Relaxed structures from a DFT study of these cases:
- an O vacancy with added 2 H near the interface of amorphous HfO2 on amorphous In3GaZn2O8
- an O vacancy near the interface of amorphous HfO2 on amorphous In3GaZn2O8

They can include metastable forms and reference structures, such as a clean host or a free molecule. Learned potentials proposed many of the starting structures, and made any amorphous part.

A periodic cell (Ga10H2Hf40In30O159Zn20, charge +2), relaxed in r2SCAN:
261
Lattice="11 0 0 0 11 0 0 0 26.6804" pbc="T T T"
O 4.36 5.797 0.303
In 1.761 9.214 0.273
H 4.787 0.405 0.453
Ga 0.812 4.095 0.734
O 3.594 8.36 0.735
In 9.572 1.814 0.941
O 10.466 5.415 0.901
Zn 4.989 1.94 1.063
O 0.395 7.786 1.14
Zn 6.846 7.303 1.343
O 6.806 9.881 1.268
O 7.019 5.266 1.398
O 8.784 7.43 1.608
In 9.789 9.314 1.827
O 0.536 2.629 1.904
O 0.773 10.195 1.92
O 1.929 5.069 1.951
In 1.829 0.985 2.093
In 3.679 6.494 2.102
In 4.891 9.493 2.11
O 9.171 0.255 2.407
Zn 7.195 0.423 2.359
O 3.534 2.182 2.426
In 8.875 5.266 2.351
Ga 0.749 6.461 2.433
O 6.368 2.253 2.493
Zn 5.947 4.12 2.482
O 9.096 3.157 2.731
O 5.418 7.557 2.752
O 3.174 10.442 2.939
Zn 3.014 3.825 3.313
O 2.151 7.366 3.252
O 4.596 5.011 3.454
O 5.781 10.736 3.642
O 10.496 5.928 3.654
In 1.6 9.26 3.763
Zn 4.267 0.928 3.859
O 10.327 9.065 3.92
Zn 7.723 2.453 3.984
In 10.97 3.37 3.988
O 0.691 1.236 4.211
O 7.876 5.611 4.229
In 9.936 0.095 4.525
In 5.77 6.581 4.681
In 9.232 7.369 4.698
O 1.827 3.96 4.781
O 7.284 8.118 4.827
O 8.02 0.706 4.926
In 6.652 9.939 5.399
O 3.476 1.347 5.501
O 9.761 3.635 5.62
O 7.019 3.102 5.675
O 3.829 6.915 5.662
O 1.873 9.29 5.797
Ga 8.065 4.652 5.867
In 1.529 1.162 6.243
In 2.6 5.264 6.237
O 6.318 5.524 6.372
O 4.753 9.704 6.37
O 10.672 0.045 6.507
O 9.883 7.959 6.562
Ga 3.377 8.452 6.572
Ga 4.242 0.411 6.922
Zn 5.481 3.586 6.897
In 7.624 1.45 6.975
Zn 0.323 9.167 6.996
O 7.516 10.373 7.227
O 5.561 1.566 7.408
O 8.834 5.328 7.425
O 3.814 4.245 7.514
O 0.991 5.552 7.455
In 10.571 3.986 7.671
O 2.712 0.298 7.901
O 0.851 2.273 7.912
Ga 9.139 7.063 7.952
O 9.085 2.34 8.078
Zn 6.349 6.069 8.19
O 2.851 8.082 8.295
In 10.302 0.577 8.565
O 7.527 7.565 8.743
O 6.33 4.083 8.793
O 0.49 9.765 8.86
Zn 1.455 6.721 8.981
In 7.027 9.683 9.112
O 10.413 7.029 9.287
Zn 5.418 1.316 9.435
Zn 2.119 1.95 9.361
In 2.624 9.803 9.532
In 4.307 4.463 9.581
O 4.974 10.382 9.586
O 7.291 1.21 9.69
O 9.053 10.035 9.738
In 8.012 3.368 9.758
O 10.041 4.254 9.794
O 5.268 6.428 9.828
O 3.981 2.442 9.88
O 2.636 5.654 10.235
Ga 10.507 8.803 10.265
O 10.435 1.211 10.513
O 2.308 0.464 10.74
O 1.336 8.029 10.714
Ga 9.798 5.915 10.784
In 7.003 7.068 11.014
In 3.747 7.213 11.085
O 1.653 2.972 11.189
O 8 5.264 11.161
O 6.643 9.097 11.179
In 8.531 0.576 11.251
O 9.163 7.666 11.334
In 10.605 3.042 11.583
O 3.54 9.167 11.603
Ga 5.146 10.134 11.563
Zn 0.761 0.391 11.849
O 8.495 2.699 11.766
In 3.557 1.925 11.931
O 4.057 4.086 12.071
In 2.028 4.801 12.111
O 10.802 9.701 12.083
O 5.434 0.896 12.222
O 10.866 5.248 12.182
O 5.377 6.778 12.535
In 1.34 8.358 12.796
Zn 8.057 4.223 12.896
O 8.068 10.712 13.041
In 9.125 8.806 13.103
O 10.813 1.519 13.151
Ga 4.987 5.111 13.245
O 2.571 6.6 13.21
O 2.604 1.002 13.572
O 5.203 9.865 13.683
O 6.399 4.1 13.781
O 10.706 7.518 13.888
O 1.229 3.942 13.962
Zn 5.862 8.055 13.979
O 7.713 7.704 14.061
Hf 6.362 0.426 14.204
Zn 3.375 10.373 14.332
O 9.193 4.618 14.412
Hf 10.976 5.603 14.379
Zn 9.767 0.733 14.663
Hf 1.175 2.045 14.68
O 2.23 8.778 14.698
O 4.319 5.297 14.988
O 5.195 1.936 15.078
Hf 3.141 6.981 15.335
O 8.079 0.428 15.397
O 0.471 10.958 15.382
Zn 8.29 6.716 15.548
O 10.42 2.44 15.663
Hf 5.819 3.898 15.745
O 4.892 7.982 15.671
O 1.49 5.92 15.849
O 2.459 2.387 16.224
O 5.857 10.778 16.188
O 9.998 5.964 16.269
O 3.109 10.729 16.296
O 7.479 2.8 16.372
Hf 9.24 3.875 16.418
O 6.963 5.444 16.37
Hf 1.355 9.743 16.639
Hf 4.335 1.22 16.826
O 7.636 7.95 17.042
Hf 5.811 8.945 17.19
Hf 7.783 0.915 17.309
O 4.665 3.418 17.336
O 2.522 7.827 17.313
O 10.803 8.295 17.381
O 0.129 4.114 17.597
Hf 0.638 6.424 17.654
O 9.482 10.676 17.662
Hf 2.006 3.32 17.902
O 8.613 4.634 18.227
O 5.935 1.284 18.315
O 9.232 2.067 18.259
Hf 7.066 6.019 18.33
Hf 9.036 8.802 18.324
O 5.297 7.384 18.413
O 4.485 9.899 18.536
O 7.226 10.031 18.528
O 1.282 10.651 18.479
O 3.356 1.896 18.671
O 2.191 5.182 18.727
O 0.882 2.126 19.118
Hf 10.474 0.557 19.222
Hf 3.572 8.134 19.287
Hf 5.223 3.012 19.404
Hf 10.042 3.663 19.417
O 5.977 4.824 19.361
O 10.675 5.856 19.511
O 8.349 7.17 19.468
O 1.457 7.706 19.731
Hf 2.496 0.649 20.045
O 9.953 9.473 20.047
Hf 5.915 10.727 20.024
O 6.79 2.431 20.512
Hf 1.522 5.77 20.629
O 4.502 1.037 20.727
O 9.816 1.927 20.716
O 3.617 6.621 20.669
O 2.735 9.684 20.716
O 8.729 4.476 20.756
O 5.14 9.07 20.93
O 0.642 0.169 20.995
O 0.496 3.978 21.035
O 4.258 3.701 21.117
Hf 9.299 6.335 21.11
Hf 0.712 9.066 21.167
O 7.334 10.732 21.404
O 2.297 1.895 21.696
O 0.098 6.969 21.893
Hf 0.319 2.144 22.049
Hf 7.466 3.481 21.968
O 8.022 7.606 22.042
Hf 4.389 5.492 22.182
O 6.399 5.201 22.359
O 2.263 5.632 22.535
Hf 3.928 9.116 22.528
Hf 8.286 9.519 22.54
Hf 4.127 2.165 22.59
O 1.975 8.565 22.81
O 10.282 9.394 22.81
O 4.296 0.014 23.143
O 8.833 5.396 23.087
O 6.186 2.303 23.284
O 8.888 2.625 23.282
O 4.822 7.391 23.28
O 4.021 4.029 23.6
O 0.578 0.684 23.727
O 0.402 3.266 23.798
Hf 7.223 6.615 23.768
Hf 1.347 6.88 23.788
H 5.86 10.935 23.99
O 7.283 8.717 24.138
O 8.596 10.901 24.232
O 3.095 1.809 24.468
Hf 9.715 4.248 24.515
Hf 7.584 1.772 24.665
Hf 10.516 10.263 24.675
O 6.045 0.143 24.94
O 5.718 5.745 24.938
O 10.942 5.914 24.906
O 3.689 9.226 24.877
O 2.805 6.321 25.038
Hf 3.914 0.167 25.245
Hf 1.091 1.95 25.259
O 0.572 8.512 25.263
O 8.041 3.547 25.487
O 8.395 6.333 25.466
Hf 3.83 4.376 25.555
Hf 4.502 7.407 25.563
Hf 7.396 9.802 25.986
O 10.795 0.599 26.198
O 10.559 3.157 26.2
O 5.242 3.177 26.324
O 2.152 3.524 26.259
Zn 6.705 4.684 26.274
Hf 10.033 7.087 26.339
O 6.214 8.125 26.349
O 9.304 9.168 26.293
O 2.333 0.297 26.514
O 7.894 0.95 26.563

A periodic cell (Ga10H2Hf40In30O159Zn20, charge +2), relaxed in r2SCAN:
261
Lattice="11 0 0 0 11 0 0 0 26.6804" pbc="T T T"
O 4.342 5.791 0.31
In 1.761 9.214 0.357
H 3.203 0.498 0.477
Zn 5.996 1.542 0.659
Ga 0.833 4.088 0.727
O 3.603 8.363 0.705
H 4.796 0.335 0.752
O 10.461 5.413 0.903
In 9.649 1.82 0.99
O 0.373 7.799 1.168
O 6.918 9.906 1.325
O 6.967 5.252 1.423
Zn 6.835 7.302 1.404
O 8.782 7.42 1.63
O 0.494 2.663 1.931
In 9.815 9.311 1.851
Zn 5.596 3.917 2.002
O 1.919 5.067 1.953
O 0.809 10.243 1.963
In 3.68 6.51 2.103
In 4.908 9.555 2.081
In 8.818 5.261 2.348
O 9.257 0.253 2.445
Ga 0.732 6.442 2.424
In 1.755 1.058 2.497
O 3.436 2.244 2.49
O 6.294 2.112 2.572
Zn 7.312 0.25 2.717
O 9.069 3.179 2.754
O 5.395 7.598 2.761
O 3.18 10.434 2.984
O 4.623 4.981 3.345
O 2.139 7.336 3.252
Zn 2.992 3.867 3.381
Zn 4.458 1.106 3.712
O 10.506 5.867 3.657
In 1.674 9.217 3.839
O 5.759 10.636 3.752
Zn 7.644 2.532 3.94
O 10.372 9.049 3.95
In 10.906 3.513 4.011
O 0.604 1.348 4.301
O 7.918 5.617 4.261
In 9.947 0.07 4.6
In 5.785 6.487 4.613
In 9.25 7.352 4.716
O 7.286 8.063 4.843
O 8.008 0.675 4.878
O 1.798 3.92 4.871
O 3.478 1.282 5.382
In 6.632 9.842 5.489
O 7.028 3.082 5.675
O 9.75 3.682 5.687
O 3.86 6.85 5.713
Ga 8.053 4.649 5.89
O 1.905 9.114 5.879
In 1.562 1.369 6.253
In 2.596 5.245 6.296
O 6.286 5.468 6.351
O 10.757 0.071 6.54
O 4.764 9.646 6.484
O 9.877 7.999 6.569
Ga 3.429 8.362 6.669
Ga 4.223 0.396 6.823
In 7.628 1.442 6.941
Zn 5.469 3.555 6.888
Zn 0.342 9.181 7.022
O 7.574 10.371 7.241
O 5.557 1.52 7.367
O 3.787 4.156 7.534
O 8.774 5.376 7.458
O 0.967 5.593 7.47
In 10.53 4.033 7.712
O 2.709 0.375 7.841
O 0.843 2.354 7.948
Ga 9.105 7.123 7.955
O 9.069 2.321 8.089
Zn 6.431 6.032 8.159
O 2.969 8.064 8.46
In 10.318 0.579 8.581
O 7.497 7.614 8.731
O 6.346 4.027 8.771
O 0.537 9.755 8.895
Zn 1.379 6.698 9.027
In 7.037 9.73 9.138
O 10.366 7.041 9.288
Zn 5.403 1.305 9.393
Zn 2.089 2.063 9.408
In 2.655 9.952 9.468
In 4.348 4.433 9.591
O 4.925 10.387 9.598
O 7.272 1.143 9.708
O 9.087 10.036 9.748
In 8.009 3.338 9.776
O 10.018 4.261 9.811
O 5.327 6.375 9.763
O 3.99 2.432 9.896
O 2.668 5.638 10.192
Ga 10.52 8.793 10.295
O 10.443 1.241 10.518
O 2.29 0.527 10.74
In 3.744 7.356 10.679
Ga 9.771 5.929 10.799
O 1.272 7.894 10.758
In 6.979 7.077 11.046
O 1.647 3.02 11.189
O 7.974 5.27 11.161
O 6.587 9.097 11.156
In 8.558 0.577 11.267
O 9.135 7.677 11.345
In 10.607 3.067 11.629
O 3.47 9.165 11.572
Ga 5.098 10.136 11.581
O 8.486 2.699 11.778
Zn 0.759 0.391 11.862
In 3.56 1.949 11.951
O 4.05 4.091 12.066
In 2.039 4.857 12.084
O 10.821 9.694 12.082
O 5.42 0.899 12.229
O 10.858 5.262 12.177
O 5.236 6.826 12.455
In 1.358 8.343 12.803
Zn 8.089 4.252 12.907
O 8.047 10.679 13.026
In 9.121 8.797 13.123
O 10.793 1.51 13.154
Ga 4.982 5.157 13.202
O 2.274 6.494 13.432
O 2.591 0.992 13.562
O 6.406 4.163 13.745
O 5.172 9.856 13.651
O 1.216 3.911 13.933
O 10.677 7.565 13.935
Zn 5.806 8.032 13.94
O 7.662 7.655 13.996
Hf 6.355 0.412 14.185
Zn 3.366 10.372 14.342
O 9.251 4.648 14.397
Hf 0.066 5.648 14.383
Zn 9.771 0.731 14.681
Hf 1.175 2.049 14.675
O 2.238 8.776 14.718
O 5.214 1.949 15.047
O 4.334 5.312 14.962
O 8.073 0.416 15.381
Hf 3.121 6.951 15.365
O 0.468 10.95 15.372
Zn 8.308 6.715 15.501
O 10.425 2.431 15.674
Hf 5.838 3.911 15.705
O 4.88 7.981 15.657
O 1.526 5.836 15.948
O 5.834 10.768 16.149
O 2.473 2.408 16.203
O 7.504 2.811 16.332
O 6.988 5.445 16.347
O 10.026 5.984 16.265
O 3.1 10.751 16.295
Hf 9.262 3.899 16.39
Hf 1.354 9.742 16.622
Hf 4.34 1.238 16.795
O 7.646 7.952 17.012
Hf 5.815 8.942 17.162
Hf 7.798 0.931 17.289
O 4.694 3.429 17.308
O 2.522 7.825 17.323
O 10.811 8.303 17.373
O 0.123 4.111 17.607
O 9.495 10.677 17.638
Hf 0.633 6.434 17.684
Hf 2 3.33 17.886
O 8.618 4.63 18.212
O 5.945 1.291 18.276
O 9.232 2.057 18.258
Hf 7.076 6.015 18.308
Hf 9.037 8.806 18.302
O 5.3 7.373 18.386
O 4.497 9.893 18.521
O 7.236 10.042 18.5
O 1.296 10.65 18.467
O 3.361 1.91 18.644
O 2.206 5.165 18.761
O 0.891 2.12 19.107
Hf 10.486 0.544 19.205
Hf 3.577 8.128 19.251
Hf 5.229 3.01 19.368
Hf 10.041 3.652 19.405
O 5.99 4.823 19.353
O 8.357 7.171 19.449
O 10.677 5.843 19.518
O 1.449 7.686 19.716
Hf 2.513 0.639 20.017
O 9.983 9.463 20.019
Hf 5.947 10.734 20.007
O 6.799 2.411 20.479
Hf 1.524 5.757 20.639
O 4.522 1.056 20.677
O 9.819 1.908 20.695
O 8.732 4.478 20.745
O 3.622 6.677 20.712
O 2.752 9.661 20.684
O 5.193 9.066 20.89
O 0.662 0.159 20.983
O 0.489 3.963 21.036
O 4.265 3.706 21.098
Hf 9.306 6.339 21.096
Hf 0.725 9.052 21.154
O 7.382 10.718 21.383
O 2.31 1.893 21.677
Hf 7.49 3.446 21.934
O 0.104 6.961 21.892
Hf 0.321 2.119 22.024
O 8.026 7.615 22.033
Hf 4.404 5.476 22.181
O 6.42 5.157 22.352
Hf 4.138 2.179 22.543
O 2.273 5.594 22.538
Hf 3.965 9.028 22.459
Hf 8.279 9.518 22.574
O 1.998 8.523 22.784
O 10.283 9.399 22.82
O 4.258 10.977 22.995
O 8.862 5.407 23.078
O 8.942 2.584 23.22
O 4.914 7.326 23.237
O 6.204 2.267 23.254
O 4.082 4.021 23.623
O 0.625 0.675 23.72
Hf 7.225 6.592 23.727
O 0.446 3.259 23.775
Hf 1.379 6.857 23.795
O 7.296 8.676 24.168
O 8.622 10.883 24.295
O 3.198 1.798 24.474
Hf 9.745 4.226 24.476
Hf 7.604 1.715 24.594
Hf 10.566 10.252 24.692
O 3.792 9.151 24.758
O 10.94 5.925 24.904
Hf 4.144 0.075 24.969
O 5.748 5.731 24.964
O 2.848 6.286 25.015
O 6.1 0.214 25.191
Hf 1.157 1.984 25.212
O 0.636 8.53 25.289
O 8.029 3.546 25.352
O 8.383 6.318 25.484
Hf 3.933 4.319 25.607
Hf 4.523 7.371 25.558
Hf 7.373 9.766 25.997
O 10.938 0.591 26.205
O 10.587 3.154 26.172
O 2.187 3.538 26.241
Zn 6.903 4.807 26.25
Hf 10.028 7.081 26.348
O 9.336 9.18 26.308
O 6.203 8.135 26.407
O 2.552 0.22 26.476
O 7.891 1.15 26.643
O 5.327 3.25 26.634

A periodic cell (Ga10H2Hf40In30O159Zn20, charge +2), relaxed in r2SCAN:
261
Lattice="11 0 0 0 11 0 0 0 26.6804" pbc="T T T"
O 4.363 5.765 0.307
In 1.756 9.185 0.304
H 3.378 0.238 0.537
Ga 0.861 4.077 0.713
O 3.615 8.36 0.715
H 4.828 0.32 0.937
O 10.507 5.404 0.904
In 9.697 1.81 0.969
Zn 4.993 1.977 1.146
O 0.394 7.788 1.153
O 6.973 9.79 1.334
O 7.012 5.302 1.437
Zn 6.877 7.363 1.399
O 8.822 7.411 1.616
In 9.776 9.33 1.829
O 0.552 2.65 1.927
O 1.964 5.054 1.932
O 0.807 10.216 1.939
In 3.708 6.513 2.089
In 4.936 9.549 2.099
Zn 7.249 0.475 2.25
In 8.884 5.268 2.343
In 1.755 1.019 2.439
Ga 0.755 6.425 2.403
O 9.237 0.28 2.457
O 3.511 2.189 2.498
O 6.394 2.288 2.541
Zn 5.985 4.15 2.556
O 9.122 3.181 2.767
O 5.412 7.604 2.771
O 3.177 10.428 3.034
O 2.155 7.321 3.244
Zn 3.026 3.87 3.331
O 4.609 5.048 3.478
O 5.842 10.775 3.625
O 10.524 5.89 3.657
In 1.615 9.193 3.787
Zn 4.332 0.936 3.891
O 10.342 9.052 3.923
Zn 7.755 2.444 4.013
In 10.946 3.492 4.024
O 7.895 5.627 4.242
O 0.645 1.309 4.289
In 9.933 0.075 4.566
In 5.766 6.619 4.697
In 9.24 7.362 4.701
O 1.83 3.99 4.796
O 7.297 8.133 4.835
O 8.04 0.725 4.974
In 6.666 9.962 5.39
O 3.462 1.351 5.503
O 7.016 3.114 5.692
O 9.75 3.671 5.668
O 3.831 6.932 5.681
O 1.865 9.255 5.822
Ga 8.052 4.669 5.889
In 1.529 1.194 6.288
In 2.599 5.289 6.255
O 6.309 5.54 6.375
O 4.756 9.715 6.361
O 10.691 0.041 6.531
O 9.879 7.962 6.566
Ga 3.386 8.463 6.6
Ga 4.238 0.414 6.923
Zn 5.471 3.595 6.896
In 7.612 1.463 7.008
Zn 0.324 9.16 7.021
O 7.507 10.38 7.236
O 5.546 1.576 7.413
O 3.806 4.25 7.52
O 8.804 5.341 7.463
O 0.983 5.572 7.466
In 10.561 4.008 7.697
O 2.709 0.3 7.906
O 0.844 2.295 7.942
Ga 9.124 7.08 7.961
O 9.086 2.348 8.097
Zn 6.35 6.073 8.196
O 2.866 8.089 8.325
In 10.294 0.58 8.58
O 6.323 4.085 8.795
O 7.514 7.581 8.751
O 0.49 9.77 8.88
Zn 1.445 6.733 8.995
In 7.015 9.692 9.115
O 10.4 7.042 9.293
Zn 5.404 1.324 9.442
Zn 2.101 1.974 9.393
In 2.622 9.821 9.543
In 4.303 4.467 9.585
O 4.96 10.391 9.588
O 7.28 1.215 9.683
O 9.046 10.042 9.741
In 8.006 3.383 9.764
O 10.038 4.265 9.809
O 5.264 6.429 9.829
O 3.971 2.45 9.888
O 2.63 5.657 10.236
Ga 10.499 8.81 10.278
O 10.429 1.219 10.524
O 1.321 8.019 10.725
O 2.301 0.477 10.751
Ga 9.791 5.929 10.792
In 6.995 7.078 11.019
In 3.738 7.226 11.066
In 8.521 0.586 11.248
O 1.642 2.982 11.199
O 7.993 5.274 11.161
O 6.628 9.104 11.176
O 9.153 7.677 11.342
In 10.595 3.052 11.596
O 3.525 9.174 11.601
Ga 5.133 10.141 11.565
O 8.482 2.706 11.766
Zn 0.754 0.398 11.861
In 3.554 1.936 11.941
O 4.047 4.093 12.073
In 2.019 4.812 12.115
O 10.796 9.707 12.089
O 5.429 0.905 12.216
O 10.858 5.261 12.189
O 5.359 6.787 12.528
In 1.329 8.358 12.8
Zn 8.052 4.233 12.896
O 8.054 10.713 13.03
In 9.117 8.815 13.112
O 10.8 1.531 13.153
Ga 4.979 5.12 13.242
O 2.556 6.601 13.222
O 2.593 1.006 13.571
O 5.191 9.869 13.666
O 6.391 4.107 13.769
O 10.694 7.526 13.899
O 1.217 3.946 13.962
Zn 5.851 8.061 13.97
O 7.701 7.702 14.053
Hf 6.355 0.428 14.196
Zn 3.367 10.375 14.325
O 9.186 4.623 14.411
Hf 10.97 5.609 14.386
Zn 9.758 0.742 14.658
Hf 1.168 2.051 14.683
O 2.22 8.781 14.697
O 4.314 5.296 14.986
O 5.186 1.938 15.064
Hf 3.133 6.976 15.329
O 8.073 0.414 15.386
O 0.459 10.962 15.365
Zn 8.28 6.712 15.54
O 10.412 2.441 15.665
Hf 5.817 3.894 15.733
O 4.88 7.986 15.656
O 1.482 5.919 15.855
O 2.454 2.405 16.218
O 5.843 10.771 16.165
O 9.987 5.961 16.273
O 3.092 10.738 16.28
O 7.478 2.792 16.351
Hf 9.23 3.877 16.416
O 6.963 5.434 16.364
Hf 1.339 9.742 16.616
Hf 4.329 1.216 16.813
O 7.628 7.939 17.034
Hf 5.808 8.944 17.175
Hf 7.784 0.909 17.296
O 4.676 3.414 17.329
O 2.516 7.828 17.301
O 10.796 8.292 17.362
O 0.118 4.111 17.6
O 9.482 10.665 17.645
Hf 0.629 6.425 17.66
Hf 1.992 3.317 17.905
O 8.594 4.621 18.228
O 5.94 1.279 18.292
O 9.223 2.054 18.256
Hf 7.05 6.014 18.326
Hf 9.031 8.792 18.313
O 5.283 7.372 18.384
O 4.479 9.9 18.509
O 7.225 10.029 18.503
O 1.279 10.647 18.453
O 3.347 1.888 18.646
O 2.19 5.182 18.728
O 0.871 2.112 19.113
Hf 10.47 0.538 19.209
Hf 3.556 8.13 19.24
Hf 5.227 2.998 19.382
Hf 10.024 3.653 19.413
O 5.966 4.823 19.371
O 10.655 5.846 19.506
O 8.333 7.163 19.465
O 1.431 7.686 19.699
Hf 2.501 0.621 20.015
O 9.971 9.457 20.018
Hf 5.936 10.726 20.013
O 6.776 2.401 20.516
Hf 1.508 5.763 20.625
O 4.51 1.047 20.672
O 9.8 1.909 20.714
O 3.609 6.679 20.695
O 2.739 9.648 20.672
O 8.717 4.452 20.766
O 5.177 9.05 20.87
O 0.649 0.147 20.972
O 0.494 3.97 21.009
O 4.228 3.694 21.074
Hf 9.284 6.319 21.106
Hf 0.708 9.045 21.154
O 7.378 10.7 21.365
O 2.298 1.878 21.659
O 0.088 6.953 21.884
Hf 0.323 2.125 22.009
Hf 7.479 3.418 21.989
Hf 4.4 5.468 22.147
O 8.023 7.6 22.052
O 6.405 5.134 22.366
Hf 3.958 8.999 22.449
Hf 4.137 2.167 22.526
O 2.267 5.606 22.52
Hf 8.265 9.516 22.582
O 1.987 8.518 22.773
O 10.27 9.392 22.817
O 4.266 10.949 22.964
O 8.835 5.378 23.088
O 4.912 7.306 23.23
O 6.155 2.256 23.299
O 8.847 2.596 23.341
O 4.03 4.016 23.575
O 0.55 0.7 23.67
O 0.386 3.281 23.753
Hf 7.219 6.581 23.752
Hf 1.361 6.851 23.786
O 7.292 8.671 24.172
O 8.587 10.892 24.285
O 3.127 1.75 24.419
Hf 9.678 4.234 24.534
Hf 7.515 1.731 24.749
O 3.788 9.136 24.744
Hf 10.533 10.266 24.681
Hf 4.137 0.065 24.931
O 10.946 5.906 24.907
O 5.738 5.704 24.965
O 2.835 6.3 25.016
Hf 1.139 2.002 25.148
O 6.059 0.192 25.26
O 0.619 8.518 25.254
O 8.029 3.529 25.529
Hf 3.895 4.344 25.541
O 8.407 6.294 25.474
Hf 4.532 7.37 25.562
Hf 7.383 9.784 25.99
O 0.055 0.56 26.189
O 10.606 3.139 26.18
O 2.197 3.509 26.227
O 5.268 3.117 26.342
Zn 6.734 4.692 26.327
Hf 10.039 7.084 26.334
O 9.353 9.173 26.294
O 6.21 8.115 26.384
O 2.662 0.139 26.547
O 8.04 0.968 26.659
